Relaxed structures: P63/mmc NbSe2(0001) on P42/mnm SnO2(101)

8 cells of NbSe2(0001) on 3 of SnO2(101), with [1-100] along [10-1]; the film is strained by +2.8% and −4.5% in the plane and +1.0% along its normal. The learned potential PET-MAD placed the film on the substrate, for up to three pairs of terminations. DFT then relaxed up to 6 Å on each side of the interface, with the rest of the substrate held and the rest of the film rigid, and the same atoms of each slab alone.

The interface (16 Nb, 84 O, 32 Se and 42 Sn atoms), relaxed in r2SCAN+rVV10:
174
Lattice="0 5.7317 0 -14.2559 0 0 0 0 43.2" pbc="T T F"
O -13.379 0.989 6.793
O -8.627 0.989 6.793
O -3.876 0.989 6.793
O -12.761 3.851 6.792
O -8.009 3.851 6.792
O -3.257 3.851 6.792
Sn -12.061 2.227 7.665
Sn -7.309 2.227 7.665
Sn -2.557 2.227 7.665
Sn -14.074 5.092 7.666
Sn -9.322 5.092 7.666
Sn -4.57 5.092 7.666
O -10.97 0.513 8.364
O -6.218 0.513 8.364
O -1.466 0.513 8.364
O -10.415 3.379 8.366
O -5.663 3.379 8.366
O -0.911 3.379 8.366
O -12.801 2.027 9.547
O -8.049 2.027 9.547
O -3.297 2.027 9.547
O -13.335 4.892 9.548
O -8.584 4.892 9.548
O -3.832 4.892 9.548
Sn -11.848 0.357 10.273
Sn -7.097 0.357 10.273
Sn -2.345 0.357 10.273
Sn -9.536 3.222 10.273
Sn -4.784 3.222 10.273
Sn -0.032 3.222 10.273
O -10.431 1.568 11.094
O -5.679 1.568 11.094
O -0.927 1.568 11.094
O -10.956 4.433 11.092
O -6.204 4.433 11.092
O -1.452 4.433 11.092
O -12.803 0.232 12.121
O -8.052 0.232 12.121
O -3.299 0.232 12.121
O -13.332 3.098 12.121
O -8.58 3.098 12.121
O -3.828 3.098 12.121
Sn -9.504 1.436 12.933
Sn -4.752 1.436 12.933
Sn 0 1.436 12.933
Sn -11.88 4.302 12.933
Sn -7.128 4.302 12.933
Sn -2.376 4.302 12.933
O -10.956 2.64 13.745
O -6.204 2.64 13.745
O -1.452 2.64 13.745
O -10.427 5.506 13.745
O -5.676 5.506 13.745
O -0.923 5.506 13.745
O -13.332 1.306 14.778
O -8.58 1.306 14.778
O -3.828 1.306 14.778
O -12.803 4.172 14.778
O -8.052 4.172 14.778
O -3.299 4.172 14.778
Sn -11.88 2.51 15.59
Sn -7.128 2.51 15.59
Sn -2.376 2.51 15.59
Sn -9.504 5.376 15.59
Sn -4.752 5.376 15.59
Sn 0 5.376 15.59
O -10.956 0.848 16.402
O -6.204 0.848 16.402
O -1.452 0.848 16.402
O -10.427 3.714 16.402
O -5.676 3.714 16.402
O -0.923 3.714 16.402
O -12.803 2.38 17.435
O -8.052 2.38 17.435
O -3.299 2.38 17.435
O -13.332 5.246 17.435
O -8.58 5.246 17.435
O -3.828 5.246 17.435
Sn -11.88 0.718 18.247
Sn -7.128 0.718 18.247
Sn -2.376 0.718 18.247
Sn -9.504 3.584 18.247
Sn -4.752 3.584 18.247
Sn 0 3.584 18.247
O -10.427 1.922 19.059
O -5.676 1.922 19.059
O -0.923 1.922 19.059
O -10.956 4.788 19.059
O -6.204 4.788 19.059
O -1.452 4.788 19.059
O -12.8 0.597 20.093
O -8.048 0.588 20.093
O -3.295 0.598 20.092
O -13.336 3.464 20.092
O -8.584 3.454 20.093
O -3.832 3.462 20.093
Sn -14.231 1.801 20.899
Sn -9.476 1.788 20.902
Sn -4.728 1.802 20.903
Sn -11.904 4.668 20.903
Sn -7.155 4.654 20.902
Sn -2.401 4.667 20.899
O -5.661 0.115 21.619
O -0.918 0.129 21.642
O -10.971 2.981 21.619
O -1.458 2.995 21.642
O -10.416 0.118 21.652
O -6.216 2.984 21.652
O -13.346 1.649 22.8
O -3.838 1.639 22.809
O -8.613 1.661 22.82
O -12.794 4.505 22.808
O -8.019 4.527 22.82
O -3.285 4.514 22.801
Sn -11.716 2.784 23.485
Sn -6.986 2.804 23.532
Sn -2.231 2.804 23.506
Sn -9.646 5.67 23.532
Sn -4.916 5.65 23.485
Sn -0.145 5.67 23.506
O -6.25 1.149 24.326
O -10.382 4.015 24.326
O -11.021 1.152 24.355
O -1.455 1.2 24.363
O -5.611 4.018 24.355
O -0.921 4.067 24.363
Se -7.423 2.809 26.753
Se -3.811 2.787 26.8
Se -12.82 5.652 26.802
Se -9.207 5.675 26.752
Se -11.043 2.807 26.854
Se -0.299 2.785 26.903
Se -5.586 5.67 26.854
Se -2.075 5.653 26.903
Nb -9.235 1.886 28.44
Nb -7.398 4.753 28.44
Nb -12.766 1.833 28.537
Nb -5.641 1.919 28.468
Nb -3.858 4.699 28.536
Nb -10.987 4.788 28.469
Nb -2.058 1.878 28.559
Nb -0.321 4.739 28.559
Se -10.966 2.816 30.143
Se -7.435 2.811 30.102
Se -9.194 5.678 30.104
Se -5.663 5.68 30.142
Se -3.888 2.771 30.197
Se -0.283 2.778 30.226
Se -12.744 5.636 30.195
Se -2.091 5.646 30.226
Se -10.986 0.795 33.188
Se -7.422 0.795 33.188
Se -3.858 0.795 33.188
Se -0.294 0.795 33.188
Se -12.768 3.661 33.188
Se -9.204 3.661 33.188
Se -5.64 3.661 33.188
Se -2.076 3.661 33.188
Nb -12.767 1.713 34.845
Nb -9.203 1.713 34.845
Nb -5.639 1.713 34.845
Nb -2.075 1.713 34.845
Nb -10.985 4.579 34.845
Nb -7.421 4.579 34.845
Nb -3.857 4.579 34.845
Nb -0.293 4.579 34.845
Se -10.988 0.79 36.524
Se -7.424 0.79 36.524
Se -3.86 0.79 36.524
Se -0.296 0.79 36.524
Se -12.77 3.655 36.524
Se -9.206 3.655 36.524
Se -5.642 3.655 36.524
Se -2.078 3.655 36.524

The strained slab of P63/mmc NbSe2(0001) alone (16 Nb and 32 Se atoms), relaxed in r2SCAN+rVV10:
48
Lattice="0 5.7317 0 -14.2559 0 0 0 0 23.04" pbc="T T F"
Se -10.995 2.808 6.679
Se -7.43 2.809 6.677
Se -3.866 2.808 6.679
Se -0.302 2.81 6.678
Se -12.776 5.673 6.678
Se -9.212 5.676 6.677
Se -5.649 5.674 6.68
Se -2.085 5.675 6.677
Nb -12.78 1.893 8.358
Nb -9.212 1.898 8.358
Nb -5.65 1.895 8.358
Nb -2.082 1.896 8.358
Nb -10.991 4.761 8.357
Nb -7.434 4.761 8.358
Nb -3.864 4.761 8.358
Nb -0.306 4.765 8.358
Se -10.995 2.813 10.02
Se -7.43 2.813 10.022
Se -3.866 2.812 10.02
Se -0.302 2.815 10.021
Se -12.776 5.677 10.02
Se -9.213 5.68 10.021
Se -5.649 5.678 10.019
Se -2.085 5.68 10.022
Se -11 0.859 12.988
Se -7.436 0.859 12.988
Se -3.872 0.859 12.988
Se -0.308 0.859 12.988
Se -12.782 3.724 12.988
Se -9.218 3.724 12.988
Se -5.654 3.724 12.988
Se -2.09 3.724 12.988
Nb -12.781 1.776 14.645
Nb -9.217 1.776 14.645
Nb -5.653 1.776 14.645
Nb -2.089 1.776 14.645
Nb -10.999 4.642 14.645
Nb -7.435 4.642 14.645
Nb -3.871 4.642 14.645
Nb -0.307 4.642 14.645
Se -11.002 0.853 16.323
Se -7.438 0.853 16.323
Se -3.874 0.853 16.323
Se -0.31 0.853 16.323
Se -12.784 3.719 16.323
Se -9.22 3.719 16.323
Se -5.656 3.719 16.323
Se -2.092 3.719 16.323
